Relaxed structures from a DFT study of dicobalt hexacarbonyl tert-butylacetylene adsorbed on bare AlN(10-10)

They can include metastable forms and reference structures, such as a clean host or a free molecule. Learned potentials proposed many of the starting structures, and made any amorphous part.

A slab (Al88C12Co2H10N88O6), relaxed in r2SCAN+rVV10 with the first 88 atoms held:
206
Lattice="13.624 0 0 -4.8548 12.4616 0 0 0 33" pbc="T T F"
N 3.315 0.979 5
N 9.066 2.111 5
N 1.194 3.244 5
N 6.945 4.377 5
N -0.928 5.51 5
N 4.824 6.643 5
N 10.575 7.776 5
N 2.703 8.909 5
N 8.454 10.042 5
N 0.581 11.175 5
N 6.333 12.307 5
Al 12.464 1.041 5.201
Al 4.592 2.174 5.201
Al 10.343 3.307 5.201
Al 2.47 4.44 5.201
Al 8.222 5.573 5.201
Al 0.349 6.705 5.201
Al 6.101 7.838 5.201
Al -1.772 8.971 5.201
Al 3.979 10.104 5.201
Al -3.893 11.237 5.201
Al 1.858 12.37 5.201
N 0.442 0.414 5.84
Al 9.7 0.579 5.763
N 6.193 1.547 5.84
Al 1.828 1.712 5.763
N 11.944 2.68 5.84
Al 7.579 2.845 5.763
N 4.072 3.813 5.84
Al -0.294 3.978 5.763
N 9.823 4.946 5.84
Al 5.458 5.111 5.763
N 1.95 6.079 5.84
Al -2.415 6.244 5.763
N 7.702 7.212 5.84
Al 3.337 7.377 5.763
N -0.171 8.345 5.84
Al 9.088 8.509 5.763
N 5.581 9.477 5.84
Al 1.215 9.642 5.763
N -2.292 10.61 5.84
Al 6.967 10.775 5.763
N 3.459 11.743 5.84
Al -0.906 11.908 5.763
N 10.11 0.962 7.64
N 2.237 2.095 7.64
N 7.988 3.228 7.64
N 0.116 4.361 7.64
N 5.867 5.494 7.64
N -2.006 6.627 7.64
N 3.746 7.759 7.64
N 9.497 8.892 7.64
N 1.625 10.025 7.64
N 7.376 11.158 7.64
N -0.497 12.291 7.64
Al 5.735 1.119 7.68
Al 11.487 2.252 7.68
Al 3.614 3.384 7.68
Al 9.365 4.517 7.68
Al 1.493 5.65 7.68
Al 7.244 6.783 7.68
Al -0.628 7.916 7.68
Al 5.123 9.049 7.68
Al -2.75 10.182 7.68
Al 3.002 11.315 7.68
Al 8.753 12.447 7.68
N 7.236 0.398 8.535
Al 2.873 0.565 8.512
N 12.988 1.531 8.535
Al 8.625 1.698 8.512
N 5.115 2.664 8.535
Al 0.752 2.831 8.512
N 10.866 3.797 8.535
Al 6.503 3.964 8.512
N 2.994 4.929 8.535
Al -1.369 5.096 8.512
N 8.745 6.062 8.535
Al 4.382 6.229 8.512
N 0.872 7.195 8.535
Al 10.133 7.362 8.512
N 6.624 8.328 8.535
Al 2.261 8.495 8.512
N -1.249 9.461 8.535
Al 8.012 9.628 8.512
N 4.503 10.594 8.535
Al 0.14 10.761 8.512
N -3.37 11.727 8.535
Al 5.891 11.894 8.512
N 3.304 0.954 10.326
Al 12.566 1.131 10.339
N 9.057 2.107 10.316
Al 4.68 2.268 10.332
N 1.179 3.227 10.325
Al 10.44 3.41 10.341
N 6.938 4.359 10.332
N -0.952 5.495 10.326
N 4.808 6.621 10.336
N 10.54 7.763 10.338
Al 6.202 7.916 10.336
N 2.679 8.893 10.321
N 8.428 10.03 10.334
Al 4.068 10.171 10.302
N 0.568 11.148 10.32
N 6.323 12.297 10.316
Al 1.932 12.452 10.302
Al 2.568 4.531 10.353
Al 8.322 5.67 10.354
Al 0.437 6.793 10.353
Al -1.687 9.052 10.355
Al -3.799 11.319 10.352
N 3.46 11.743 11.148
N 0.417 0.393 11.223
Al 9.697 0.578 11.168
N 6.194 1.524 11.188
Al 1.8 1.681 11.18
N 11.93 2.667 11.207
Al 7.574 2.827 11.208
N 4.056 3.789 11.22
Al -0.312 3.965 11.184
N 9.806 4.93 11.233
Al 5.446 5.073 11.213
N 1.917 6.051 11.224
Al 11.187 6.234 11.202
N 7.677 7.196 11.232
Al 3.284 7.341 11.194
N -0.212 8.308 11.226
Al 9.05 8.502 11.225
N 5.557 9.478 11.19
Al 1.153 9.581 11.203
N -2.324 10.577 11.228
Al 6.945 10.771 11.208
Al -0.942 11.848 11.19
Al 2.956 11.269 12.829
N 10.102 0.958 12.984
Al 5.653 1.191 12.952
N 2.241 2.119 13.021
Al 11.507 2.277 13.042
N 8.004 3.197 13.046
N 0.13 4.391 13.037
N 3.779 7.765 12.994
Al 5.2 8.963 12.957
N 1.636 10.032 12.979
N 7.347 11.177 13.044
N -0.488 12.313 12.989
Al 3.64 3.413 13.098
Al 9.377 4.536 13.1
N 5.91 5.477 13.07
Al 1.526 5.721 13.128
N -1.964 6.666 13.052
Al 7.277 6.807 13.114
N 9.506 8.934 13.082
Al -2.683 10.209 13.136
Al -4.854 12.46 13.094
Al -0.545 7.992 13.151
Al 2.774 0.477 13.65
Al 0.637 2.738 13.657
Al -1.48 5.007 13.669
Al 4.299 6.136 13.662
Al 10.048 7.285 13.682
N 7.236 0.358 13.764
N 5.128 2.653 13.843
Al 6.443 3.857 13.816
N 6.63 8.352 13.848
Al 7.922 9.583 13.818
N 4.467 10.598 13.764
N 12.97 1.537 13.86
Al 8.647 1.665 13.853
N 10.869 3.786 13.864
N 3.015 4.946 13.862
N 8.773 6.078 13.867
N 0.96 7.271 13.893
Al 2.275 8.495 13.873
N -1.169 9.54 13.894
Al 0.142 10.768 13.873
N -3.362 11.75 13.862
Al 5.863 11.921 13.852
C 6.937 0.027 15.072
C 4.117 10.324 15.072
O 3.256 9.423 15.309
O 1.128 11.688 15.308
H 10.816 1.638 15.464
O 7.136 3.579 15.83
O 7.675 10.302 15.835
C 10.106 0.97 15.956
C 7.6 2.513 16.04
C 6.64 10.833 16.039
Co 8.152 0.917 16.315
Co 5.08 11.483 16.314
C 9.912 0.782 17.272
H 12.463 1.549 17.498
H 10.623 3.335 17.565
C 7.252 0.374 17.739
C 4.476 10.616 17.733
H 12.269 0.051 18.42
C 12.049 1.121 18.413
C 10.535 1.368 18.506
C 10.258 2.879 18.488
O 6.62 0.036 18.625
H 9.188 3.078 18.568
O 4.091 10.004 18.614
H 12.549 1.578 19.269
H 10.76 3.355 19.334
C 9.991 0.757 19.794
H 5.345 12.15 19.843
H 8.914 0.904 19.881
H 10.466 1.231 20.656

A slab (Al88C12Co2H10N88O6), relaxed in r2SCAN+rVV10 with the first 88 atoms held:
206
Lattice="13.624 0 0 -4.8548 12.4616 0 0 0 33" pbc="T T F"
N 3.315 0.979 5
N 9.066 2.111 5
N 1.194 3.244 5
N 6.945 4.377 5
N -0.928 5.51 5
N 4.824 6.643 5
N 10.575 7.776 5
N 2.703 8.909 5
N 8.454 10.042 5
N 0.581 11.175 5
N 6.333 12.307 5
Al 12.464 1.041 5.201
Al 4.592 2.174 5.201
Al 10.343 3.307 5.201
Al 2.47 4.44 5.201
Al 8.222 5.573 5.201
Al 0.349 6.705 5.201
Al 6.101 7.838 5.201
Al -1.772 8.971 5.201
Al 3.979 10.104 5.201
Al -3.893 11.237 5.201
Al 1.858 12.37 5.201
N 0.442 0.414 5.84
Al 9.7 0.579 5.763
N 6.193 1.547 5.84
Al 1.828 1.712 5.763
N 11.944 2.68 5.84
Al 7.579 2.845 5.763
N 4.072 3.813 5.84
Al -0.294 3.978 5.763
N 9.823 4.946 5.84
Al 5.458 5.111 5.763
N 1.95 6.079 5.84
Al -2.415 6.244 5.763
N 7.702 7.212 5.84
Al 3.337 7.377 5.763
N -0.171 8.345 5.84
Al 9.088 8.509 5.763
N 5.581 9.477 5.84
Al 1.215 9.642 5.763
N -2.292 10.61 5.84
Al 6.967 10.775 5.763
N 3.459 11.743 5.84
Al -0.906 11.908 5.763
N 10.11 0.962 7.64
N 2.237 2.095 7.64
N 7.988 3.228 7.64
N 0.116 4.361 7.64
N 5.867 5.494 7.64
N -2.006 6.627 7.64
N 3.746 7.759 7.64
N 9.497 8.892 7.64
N 1.625 10.025 7.64
N 7.376 11.158 7.64
N -0.497 12.291 7.64
Al 5.735 1.119 7.68
Al 11.487 2.252 7.68
Al 3.614 3.384 7.68
Al 9.365 4.517 7.68
Al 1.493 5.65 7.68
Al 7.244 6.783 7.68
Al -0.628 7.916 7.68
Al 5.123 9.049 7.68
Al -2.75 10.182 7.68
Al 3.002 11.315 7.68
Al 8.753 12.447 7.68
N 7.236 0.398 8.535
Al 2.873 0.565 8.512
N 12.988 1.531 8.535
Al 8.625 1.698 8.512
N 5.115 2.664 8.535
Al 0.752 2.831 8.512
N 10.866 3.797 8.535
Al 6.503 3.964 8.512
N 2.994 4.929 8.535
Al -1.369 5.096 8.512
N 8.745 6.062 8.535
Al 4.382 6.229 8.512
N 0.872 7.195 8.535
Al 10.133 7.362 8.512
N 6.624 8.328 8.535
Al 2.261 8.495 8.512
N -1.249 9.461 8.535
Al 8.012 9.628 8.512
N 4.503 10.594 8.535
Al 0.14 10.761 8.512
N -3.37 11.727 8.535
Al 5.891 11.894 8.512
N 3.301 0.972 10.318
Al 12.539 1.125 10.309
N 9.056 2.087 10.326
Al 4.693 2.266 10.338
N 1.179 3.244 10.304
Al 10.44 3.394 10.345
N 6.932 4.355 10.325
Al 2.565 4.542 10.337
N -0.939 5.489 10.329
N 4.803 6.628 10.322
Al 0.44 6.799 10.349
N 10.563 7.753 10.335
Al 6.193 7.926 10.349
N 2.675 8.899 10.326
Al -1.678 9.055 10.346
N 8.438 10.024 10.319
N 0.545 11.169 10.345
Al -3.802 11.304 10.312
N 6.323 12.282 10.316
Al 8.324 5.658 10.352
Al 4.072 10.191 10.35
Al 1.953 12.456 10.354
N 0.449 0.418 11.163
Al 9.675 0.527 11.193
N 6.161 1.522 11.232
Al 1.822 1.73 11.166
N 11.946 2.641 11.22
Al 7.553 2.811 11.183
N 4.056 3.799 11.201
Al -0.304 3.952 11.206
N 9.81 4.918 11.224
Al 5.438 5.094 11.178
N 1.931 6.07 11.213
Al 11.198 6.203 11.218
N 7.673 7.181 11.215
Al 3.315 7.364 11.188
N -0.201 8.331 11.236
Al 9.042 8.47 11.189
N 5.547 9.446 11.215
Al 1.183 9.623 11.194
N -2.322 10.615 11.232
Al 6.916 10.721 11.198
N 3.433 11.718 11.22
Al -0.944 11.917 11.214
Al 8.736 12.432 12.854
N 10.126 0.978 12.996
N 2.22 2.112 12.961
Al 11.435 2.31 13.022
N 7.997 3.242 13.023
Al 3.635 3.417 13.043
N 0.13 4.333 13.009
N 5.88 5.521 13.024
N 3.785 7.799 13.03
N 9.531 8.882 12.992
Al -2.692 10.1 13.02
N 1.649 10.061 13.037
N 7.411 11.177 12.966
Al 5.748 1.144 13.109
Al 9.402 4.535 13.103
Al 1.503 5.673 13.069
N -1.964 6.609 13.079
Al 7.273 6.84 13.109
Al -0.597 7.928 13.124
Al 5.196 9.117 13.127
Al 3.075 11.345 13.116
N -0.558 12.333 13.093
Al 8.531 1.601 13.654
Al 6.4 3.881 13.658
Al 4.275 6.146 13.654
Al 10.039 7.25 13.662
Al 2.18 8.415 13.664
Al 0.051 10.695 13.678
N 2.996 4.936 13.829
Al -1.41 4.987 13.841
Al 8.001 9.595 13.846
N 7.24 0.413 13.863
Al 2.783 0.63 13.883
N 13.023 1.511 13.9
N 5.106 2.687 13.87
Al 0.816 2.858 13.901
N 10.886 3.792 13.862
N 8.754 6.064 13.857
N 0.908 7.212 13.857
N 6.688 8.383 13.865
N -1.226 9.489 13.881
N 4.576 10.659 13.876
N -3.411 11.7 13.895
Al 5.889 11.882 13.868
C 12.843 0.814 15.092
C -4.066 11.489 15.111
O 11.729 0.221 15.291
O 8.88 10.433 15.299
H 3.587 1.932 15.473
O -0.601 4.817 15.694
C 2.609 1.479 15.768
C 0.2 3.943 15.855
Co 0.793 0.511 16.214
Co 1.367 2.937 16.593
H -0.002 12.316 16.661
C 2.647 4.142 16.887
C 2.423 0.946 17.012
O 3.402 4.96 17.135
H -1.221 11.103 17.14
C -0.601 11.931 17.493
C 8.746 12.192 17.516
H 4.767 2.197 17.554
C 3.388 0.597 18.103
C 0.596 2.679 18.139
H 0.083 11.55 18.254
C 4.292 1.787 18.448
O 8.179 11.667 18.356
H 3.726 2.579 18.94
H 5.078 1.459 19.13
H -2.739 11.64 19.143
O 0.076 2.588 19.155
C 2.692 0.079 19.359
H 2.017 0.826 19.777
H -1.42 12.292 20.119

A slab (Al88C12Co2H10N88O6), relaxed in r2SCAN+rVV10 with the first 88 atoms held:
206
Lattice="13.624 0 0 -4.8548 12.4616 0 0 0 33" pbc="T T F"
N 3.315 0.979 5
N 9.066 2.111 5
N 1.194 3.244 5
N 6.945 4.377 5
N -0.928 5.51 5
N 4.824 6.643 5
N 10.575 7.776 5
N 2.703 8.909 5
N 8.454 10.042 5
N 0.581 11.175 5
N 6.333 12.307 5
Al 12.464 1.041 5.201
Al 4.592 2.174 5.201
Al 10.343 3.307 5.201
Al 2.47 4.44 5.201
Al 8.222 5.573 5.201
Al 0.349 6.705 5.201
Al 6.101 7.838 5.201
Al -1.772 8.971 5.201
Al 3.979 10.104 5.201
Al -3.893 11.237 5.201
Al 1.858 12.37 5.201
N 0.442 0.414 5.84
Al 9.7 0.579 5.763
N 6.193 1.547 5.84
Al 1.828 1.712 5.763
N 11.944 2.68 5.84
Al 7.579 2.845 5.763
N 4.072 3.813 5.84
Al -0.294 3.978 5.763
N 9.823 4.946 5.84
Al 5.458 5.111 5.763
N 1.95 6.079 5.84
Al -2.415 6.244 5.763
N 7.702 7.212 5.84
Al 3.337 7.377 5.763
N -0.171 8.345 5.84
Al 9.088 8.509 5.763
N 5.581 9.477 5.84
Al 1.215 9.642 5.763
N -2.292 10.61 5.84
Al 6.967 10.775 5.763
N 3.459 11.743 5.84
Al -0.906 11.908 5.763
N 10.11 0.962 7.64
N 2.237 2.095 7.64
N 7.988 3.228 7.64
N 0.116 4.361 7.64
N 5.867 5.494 7.64
N -2.006 6.627 7.64
N 3.746 7.759 7.64
N 9.497 8.892 7.64
N 1.625 10.025 7.64
N 7.376 11.158 7.64
N -0.497 12.291 7.64
Al 5.735 1.119 7.68
Al 11.487 2.252 7.68
Al 3.614 3.384 7.68
Al 9.365 4.517 7.68
Al 1.493 5.65 7.68
Al 7.244 6.783 7.68
Al -0.628 7.916 7.68
Al 5.123 9.049 7.68
Al -2.75 10.182 7.68
Al 3.002 11.315 7.68
Al 8.753 12.447 7.68
N 7.236 0.398 8.535
Al 2.873 0.565 8.512
N 12.988 1.531 8.535
Al 8.625 1.698 8.512
N 5.115 2.664 8.535
Al 0.752 2.831 8.512
N 10.866 3.797 8.535
Al 6.503 3.964 8.512
N 2.994 4.929 8.535
Al -1.369 5.096 8.512
N 8.745 6.062 8.535
Al 4.382 6.229 8.512
N 0.872 7.195 8.535
Al 10.133 7.362 8.512
N 6.624 8.328 8.535
Al 2.261 8.495 8.512
N -1.249 9.461 8.535
Al 8.012 9.628 8.512
N 4.503 10.594 8.535
Al 0.14 10.761 8.512
N -3.37 11.727 8.535
Al 5.891 11.894 8.512
Al 6.813 0.009 10.34
N 3.311 0.95 10.343
N 9.041 2.097 10.326
N 1.175 3.232 10.328
N 6.907 4.361 10.338
Al 2.567 4.531 10.347
N -0.953 5.499 10.316
N 4.794 6.629 10.329
Al 0.437 6.773 10.309
N 10.56 7.756 10.318
Al 6.191 7.917 10.344
N 2.698 8.896 10.303
Al -1.698 9.056 10.311
N 8.449 10.021 10.323
Al 4.083 10.193 10.335
N 0.575 11.165 10.317
Al -3.796 11.327 10.343
N 6.322 12.292 10.325
Al 12.564 1.133 10.353
Al 4.691 2.271 10.356
Al 10.433 3.395 10.351
Al 8.306 5.652 10.352
N 0.432 0.39 11.227
Al 9.683 0.565 11.182
N 6.169 1.522 11.24
Al 1.807 1.688 11.187
N 11.917 2.656 11.22
Al 7.552 2.83 11.2
N 4.045 3.798 11.229
Al -0.344 3.955 11.194
N 9.785 4.913 11.218
Al 5.416 5.105 11.225
N 1.911 6.083 11.219
Al 11.152 6.191 11.199
N 7.666 7.178 11.218
Al 3.306 7.368 11.204
N -0.167 8.351 11.163
Al 9.048 8.452 11.186
N 5.564 9.458 11.205
Al 1.23 9.637 11.165
N -2.286 10.581 11.231
Al 6.945 10.745 11.175
N 3.445 11.732 11.202
Al -0.898 11.873 11.214
Al -0.645 7.898 12.853
N 10.134 0.992 13.032
N 2.274 2.103 13.03
N 8.019 3.258 13.045
N 0.142 4.385 12.993
Al 1.557 5.601 13.023
N -1.983 6.657 12.966
N 3.712 7.774 13.005
N 9.495 8.915 12.985
N 1.636 10.009 12.96
Al -2.827 10.237 13.016
N 7.393 11.183 13.023
Al 3.028 11.337 13.042
Al 0.006 0.024 13.109
Al 5.76 1.131 13.113
Al 11.523 2.325 13.119
Al 3.649 3.426 13.109
Al 9.435 4.582 13.131
N 5.861 5.527 13.08
Al 7.291 6.8 13.12
Al 5.137 9.053 13.06
N -0.46 12.227 13.095
Al 7.899 9.528 13.643
Al 5.782 11.798 13.648
Al 2.795 0.469 13.676
Al 8.53 1.612 13.668
Al 0.669 2.76 13.655
Al 6.41 3.883 13.682
Al 4.285 6.202 13.841
Al 10.1 7.345 13.846
N 6.62 8.342 13.845
N 4.5 10.594 13.823
N 7.258 0.391 13.873
N -0.607 1.562 13.86
N 5.134 2.669 13.871
N 10.938 3.869 13.875
N 3.002 4.954 13.864
Al -1.375 5.094 13.868
N 8.8 6.12 13.868
N 0.857 7.235 13.901
Al 2.291 8.561 13.901
N -1.28 9.419 13.895
Al 0.195 10.665 13.884
N -3.347 11.737 13.877
C 0.149 7.099 15.092
C -1.533 8.78 15.111
O -0.514 6.026 15.291
O -2.631 8.172 15.297
H 1.546 11.388 15.475
O 4.154 7.018 15.695
C 1.031 10.44 15.769
C 3.333 7.873 15.857
Co -0.052 8.69 16.214
Co 2.407 9.107 16.592
H 4.5 0.36 16.673
C 3.697 10.304 16.875
C 0.487 10.288 17.013
O 4.563 11.005 17.118
H -1.69 11.72 17.105
C -0.881 7.923 17.516
C -0.815 12.252 17.486
H 6.8 0.033 17.621
C 2.104 8.373 18.147
C 0.206 11.27 18.108
H 3.706 0.497 18.249
O -1.439 7.388 18.356
C 1.469 12.048 18.496
H 2.191 11.401 18.997
H -1.357 10.132 19.094
H 6.057 0.391 19.185
O 1.98 7.877 19.172
C -0.409 10.611 19.34
H 0.257 9.858 19.763
H -0.598 11.364 20.108

A slab (Al88C12Co2H10N88O6), relaxed in r2SCAN+rVV10 with the first 88 atoms held:
206
Lattice="13.624 0 0 -4.8548 12.4616 0 0 0 33" pbc="T T F"
N 3.315 0.979 5
N 9.066 2.111 5
N 1.194 3.244 5
N 6.945 4.377 5
N -0.928 5.51 5
N 4.824 6.643 5
N 10.575 7.776 5
N 2.703 8.909 5
N 8.454 10.042 5
N 0.581 11.175 5
N 6.333 12.307 5
Al 12.464 1.041 5.201
Al 4.592 2.174 5.201
Al 10.343 3.307 5.201
Al 2.47 4.44 5.201
Al 8.222 5.573 5.201
Al 0.349 6.705 5.201
Al 6.101 7.838 5.201
Al -1.772 8.971 5.201
Al 3.979 10.104 5.201
Al -3.893 11.237 5.201
Al 1.858 12.37 5.201
N 0.442 0.414 5.84
Al 9.7 0.579 5.763
N 6.193 1.547 5.84
Al 1.828 1.712 5.763
N 11.944 2.68 5.84
Al 7.579 2.845 5.763
N 4.072 3.813 5.84
Al -0.294 3.978 5.763
N 9.823 4.946 5.84
Al 5.458 5.111 5.763
N 1.95 6.079 5.84
Al -2.415 6.244 5.763
N 7.702 7.212 5.84
Al 3.337 7.377 5.763
N -0.171 8.345 5.84
Al 9.088 8.509 5.763
N 5.581 9.477 5.84
Al 1.215 9.642 5.763
N -2.292 10.61 5.84
Al 6.967 10.775 5.763
N 3.459 11.743 5.84
Al -0.906 11.908 5.763
N 10.11 0.962 7.64
N 2.237 2.095 7.64
N 7.988 3.228 7.64
N 0.116 4.361 7.64
N 5.867 5.494 7.64
N -2.006 6.627 7.64
N 3.746 7.759 7.64
N 9.497 8.892 7.64
N 1.625 10.025 7.64
N 7.376 11.158 7.64
N -0.497 12.291 7.64
Al 5.735 1.119 7.68
Al 11.487 2.252 7.68
Al 3.614 3.384 7.68
Al 9.365 4.517 7.68
Al 1.493 5.65 7.68
Al 7.244 6.783 7.68
Al -0.628 7.916 7.68
Al 5.123 9.049 7.68
Al -2.75 10.182 7.68
Al 3.002 11.315 7.68
Al 8.753 12.447 7.68
N 7.236 0.398 8.535
Al 2.873 0.565 8.512
N 12.988 1.531 8.535
Al 8.625 1.698 8.512
N 5.115 2.664 8.535
Al 0.752 2.831 8.512
N 10.866 3.797 8.535
Al 6.503 3.964 8.512
N 2.994 4.929 8.535
Al -1.369 5.096 8.512
N 8.745 6.062 8.535
Al 4.382 6.229 8.512
N 0.872 7.195 8.535
Al 10.133 7.362 8.512
N 6.624 8.328 8.535
Al 2.261 8.495 8.512
N -1.249 9.461 8.535
Al 8.012 9.628 8.512
N 4.503 10.594 8.535
Al 0.14 10.761 8.512
N -3.37 11.727 8.535
Al 5.891 11.894 8.512
Al 6.812 0.007 10.342
N 3.304 0.957 10.331
N 9.042 2.091 10.326
Al 4.686 2.276 10.349
N 1.175 3.236 10.322
Al 10.433 3.392 10.349
N 6.911 4.363 10.331
Al 2.565 4.535 10.345
N -0.95 5.502 10.314
Al 8.308 5.653 10.348
N 4.792 6.631 10.33
Al 0.439 6.778 10.314
N 10.566 7.759 10.315
Al 6.193 7.917 10.346
N 2.692 8.895 10.314
Al -1.69 9.056 10.319
N 8.45 10.02 10.325
Al 4.08 10.189 10.337
N 0.575 11.159 10.325
Al -3.794 11.323 10.347
N 6.319 12.287 10.325
Al 12.562 1.127 10.351
N 0.433 0.389 11.226
Al 9.675 0.552 11.184
N 6.166 1.531 11.22
Al 1.802 1.692 11.178
N 11.918 2.652 11.213
Al 7.551 2.829 11.191
N 4.042 3.803 11.226
Al -0.345 3.952 11.182
N 9.788 4.915 11.211
Al 5.42 5.104 11.214
N 1.911 6.085 11.226
Al 11.154 6.197 11.193
N 7.674 7.181 11.214
Al 3.307 7.371 11.216
N -0.161 8.351 11.19
Al 9.057 8.455 11.189
N 5.561 9.454 11.208
Al 1.236 9.639 11.198
N -2.281 10.577 11.242
Al 6.943 10.741 11.178
N 3.437 11.718 11.208
Al -0.906 11.883 11.194
Al -0.625 7.896 12.887
N 10.131 0.98 13.027
N 2.262 2.117 13.02
N 8.016 3.257 13.032
N 0.138 4.381 12.979
Al 1.558 5.593 13.022
N -1.976 6.66 12.959
N 3.71 7.767 13.024
N 9.515 8.915 12.995
N 1.619 9.996 13.023
Al -2.802 10.232 13.041
N 7.396 11.18 13.023
N -0.484 12.277 13.041
Al 0.008 0.018 13.108
Al 5.76 1.155 13.088
Al 11.514 2.307 13.106
Al 3.644 3.432 13.105
Al 9.424 4.575 13.117
N 5.874 5.522 13.054
Al 7.299 6.8 13.11
Al 5.138 9.051 13.068
Al 3.024 11.33 13.067
Al 0.654 2.756 13.643
Al 7.911 9.528 13.641
Al 2.783 0.49 13.662
Al 8.525 1.608 13.657
Al 6.412 3.884 13.671
Al 5.783 11.792 13.653
N 7.245 0.401 13.828
Al -1.405 5.064 13.823
Al 4.312 6.187 13.821
Al 10.11 7.337 13.845
N 6.633 8.342 13.832
N 4.504 10.589 13.834
N 13.01 1.554 13.857
N 5.129 2.681 13.86
N 10.917 3.845 13.854
N 3.001 4.959 13.877
N 8.806 6.116 13.863
Al 0.187 10.783 13.852
N -3.338 11.739 13.879
N 0.836 7.189 13.969
Al 2.317 8.546 13.98
N -1.224 9.43 13.973
C 0.132 6.941 15.129
C -1.47 8.725 15.143
O -0.579 5.897 15.278
O -2.579 8.125 15.296
O 0.622 10.87 15.637
O 4.483 6.884 15.657
C 3.672 7.694 15.987
C 1.003 9.758 16.021
Co -0.103 8.34 16.478
Co 2.44 8.738 16.514
H 1.642 6.049 16.754
C 1.39 7.073 16.981
C 3.328 10.092 17.192
C -1.157 9.149 17.613
O 3.946 10.971 17.583
C 1.26 7.908 17.983
O -1.943 9.64 18.287
H 3.456 7.916 19.513
C 1.278 7.96 19.479
H 0.184 6.084 19.642
H 2.706 6.312 19.569
H 2.007 9.997 19.639
H -0.846 7.518 19.732
H 0.245 9.864 19.729
C 2.619 7.344 19.915
C 0.122 7.106 20.019
C 1.183 9.388 20.013
H 2.684 7.351 21.004
H 0.168 7.078 21.109
H 1.237 9.375 21.103
